Relaxed structures from a DFT study of Mo on Te's site beside a vacancy of Te in the same plane in free-standing monolayer 2H-MoTe2

They can include metastable forms and reference structures, such as a clean host or a free molecule. Learned potentials proposed many of the starting structures, and made any amorphous part.

A slab (Mo37Te70, charge -1, net moment 1 μB), relaxed in rev-vdW-DF2:
107
Lattice="21.2289 0 0 -10.6145 18.3848 0 0 0 20" pbc="T T F"
Te -1.805 5.282 7.913
Te 1.741 5.069 8.172
Te -8.749 17.28 8.207
Te -0.161 1.961 8.338
Te 3.427 2.085 8.342
Te 17.727 2.06 8.341
Te 15.888 5.14 8.265
Te -3.564 8.226 8.262
Te 0.018 8.184 8.259
Te 3.542 8.157 8.318
Te -1.754 11.267 8.349
Te 8.766 17.283 8.271
Te 7.036 2.063 8.413
Te 10.599 2.055 8.432
Te 14.173 2.064 8.409
Te 5.287 5.103 8.358
Te 8.825 5.107 8.429
Te 12.364 5.11 8.412
Te 7.06 8.156 8.424
Te 10.594 8.162 8.428
Te 14.134 8.173 8.384
Te -5.299 11.247 8.379
Te 1.777 11.247 8.385
Te 5.298 11.226 8.428
Te 8.828 11.219 8.424
Te 12.379 11.225 8.412
Te -7.034 14.264 8.372
Te -3.52 14.32 8.399
Te 0.014 14.327 8.419
Te 3.544 14.31 8.431
Te 7.066 14.277 8.442
Te 10.611 14.288 8.417
Te -5.316 17.394 8.419
Te -1.767 17.388 8.424
Te 1.783 17.387 8.441
Te 5.319 17.372 8.421
Mo -1.768 3.538 9.945
Mo -0.085 5.927 9.888
Mo -3.485 6.102 9.95
Mo 10.647 18.128 10.004
Mo 3.431 0.041 10.146
Mo 1.487 3.132 10.051
Mo 16.011 3.158 10.118
Mo 3.442 6.097 10.063
Mo 1.779 9.147 10.13
Mo -1.772 9.167 10.084
Mo 7.067 0.031 10.222
Mo 10.615 0.018 10.241
Mo 14.195 0.026 10.23
Mo 5.212 3.081 10.182
Mo 8.811 3.07 10.236
Mo 12.389 3.079 10.221
Mo 7.028 6.111 10.221
Mo 10.604 6.125 10.237
Mo 14.188 6.121 10.177
Mo -5.295 9.185 10.158
Mo 5.263 9.158 10.207
Mo 8.828 9.184 10.239
Mo 12.381 9.181 10.218
Mo -7.061 12.246 10.206
Mo 7.071 12.234 10.245
Mo 10.607 12.237 10.221
Mo -3.519 12.255 10.188
Mo 0 12.251 10.192
Mo 3.527 12.254 10.226
Mo -8.788 15.317 10.16
Mo -5.309 15.315 10.2
Mo -1.767 15.337 10.225
Mo 1.781 15.334 10.24
Mo 5.309 15.336 10.243
Mo 8.844 15.363 10.206
Mo 7.131 18.375 10.206
Mo -0.743 1.726 11.273
Te -0.023 7.912 11.779
Te 3.252 2.164 11.894
Te 16.107 5.156 11.925
Te -3.465 8.058 11.875
Te 6.982 2.077 12.017
Te 10.611 2.068 12.037
Te 14.254 2.121 11.975
Te 17.859 2.168 11.961
Te 5.138 5.108 11.969
Te 8.805 5.11 12.039
Te 12.426 5.122 12.019
Te 3.446 8.061 11.964
Te 7.029 8.15 12.028
Te 10.613 8.166 12.041
Te 14.192 8.159 11.992
Te -5.274 11.202 11.993
Te -1.757 11.156 11.963
Te 1.742 11.159 11.986
Te 5.275 11.196 12.031
Te 12.397 11.229 12.022
Te -7.065 14.295 12.011
Te -3.539 14.292 12.013
Te -0.001 14.284 12.023
Te 3.54 14.293 12.046
Te 7.095 14.308 12.032
Te 10.648 14.319 11.98
Te -8.875 17.379 11.973
Te -5.385 17.413 11.965
Te -1.788 17.381 12.037
Te 1.793 17.394 12.039
Te 5.351 17.403 12.038
Te -0.023 4.297 12.087
Te 8.845 11.227 12.052
Te 8.901 17.433 12.054

A slab (Mo37Te70, charge -2, net moment 2 μB), relaxed in rev-vdW-DF2:
107
Lattice="21.2289 0 0 -10.6145 18.3848 0 0 0 20" pbc="T T F"
Te -1.794 5.297 7.901
Te 1.775 5.077 8.103
Te 15.876 5.139 8.228
Te -3.57 8.233 8.245
Te -8.737 17.285 8.187
Te 3.418 2.087 8.337
Te 17.726 2.069 8.32
Te 5.308 5.099 8.317
Te 0.02 8.161 8.262
Te 3.551 8.174 8.278
Te -1.754 11.264 8.325
Te 8.764 17.287 8.255
Te -0.163 1.971 8.369
Te 7.039 2.056 8.388
Te 10.6 2.051 8.409
Te 14.172 2.06 8.389
Te 8.834 5.103 8.405
Te 12.365 5.108 8.388
Te 7.066 8.161 8.397
Te 10.597 8.164 8.408
Te 14.134 8.177 8.363
Te 1.774 11.247 8.359
Te 5.299 11.233 8.408
Te 8.831 11.226 8.407
Te 12.382 11.23 8.398
Te -5.298 11.254 8.362
Te -7.027 14.267 8.355
Te -3.518 14.32 8.382
Te 0.011 14.323 8.403
Te 3.538 14.31 8.41
Te 7.06 14.28 8.418
Te 10.615 14.302 8.413
Te -5.314 17.393 8.41
Te -1.768 17.384 8.408
Te 1.778 17.382 8.418
Te 5.309 17.368 8.393
Mo -1.799 3.58 9.949
Mo -0.024 5.866 9.866
Mo -3.512 6.088 9.911
Mo 1.49 3.203 10.029
Mo 3.464 6.106 10.006
Mo 10.664 18.109 9.987
Mo 3.432 0.034 10.135
Mo 16.006 3.165 10.091
Mo -5.301 9.194 10.136
Mo -1.782 9.178 10.066
Mo 1.793 9.152 10.102
Mo -8.765 15.328 10.146
Mo 7.071 0.032 10.205
Mo 10.614 0.015 10.221
Mo 14.189 0.016 10.207
Mo 5.226 3.085 10.152
Mo 8.812 3.066 10.211
Mo 12.386 3.077 10.198
Mo 7.036 6.112 10.189
Mo 10.608 6.123 10.214
Mo 14.188 6.117 10.151
Mo 5.266 9.159 10.178
Mo 8.829 9.186 10.216
Mo 12.381 9.181 10.199
Mo -0.001 12.245 10.173
Mo 7.07 12.241 10.225
Mo 10.609 12.238 10.203
Mo -7.057 12.253 10.191
Mo -3.513 12.257 10.17
Mo 3.52 12.255 10.203
Mo -5.302 15.311 10.188
Mo -1.768 15.335 10.208
Mo 1.778 15.333 10.22
Mo 5.302 15.333 10.221
Mo 8.821 15.368 10.188
Mo 7.104 18.38 10.175
Mo -0.762 1.732 11.225
Te -0.019 7.89 11.732
Te -3.472 8.045 11.841
Te 14.255 2.119 11.945
Te 3.247 2.186 11.861
Te 17.853 2.166 11.935
Te 5.139 5.114 11.931
Te 16.108 5.15 11.912
Te 3.447 8.049 11.93
Te -1.756 11.154 11.949
Te 10.645 14.332 11.95
Te 6.982 2.081 11.995
Te 10.611 2.067 12.014
Te 8.805 5.109 12.012
Te 12.432 5.119 11.995
Te 7.029 8.149 11.999
Te 10.613 8.165 12.018
Te 14.193 8.156 11.968
Te -5.269 11.204 11.976
Te 1.741 11.152 11.964
Te 5.272 11.194 12.004
Te 8.844 11.229 12.029
Te 12.399 11.231 12.002
Te -7.059 14.297 12.001
Te -3.534 14.289 11.999
Te -0.001 14.278 12.002
Te 3.536 14.29 12.025
Te 7.086 14.31 12.015
Te -8.871 17.381 11.966
Te -5.379 17.414 11.95
Te -1.786 17.38 12.019
Te 1.791 17.392 12.019
Te 5.346 17.401 12.016
Te 8.892 17.443 12.023
Te -0.052 4.28 12.099
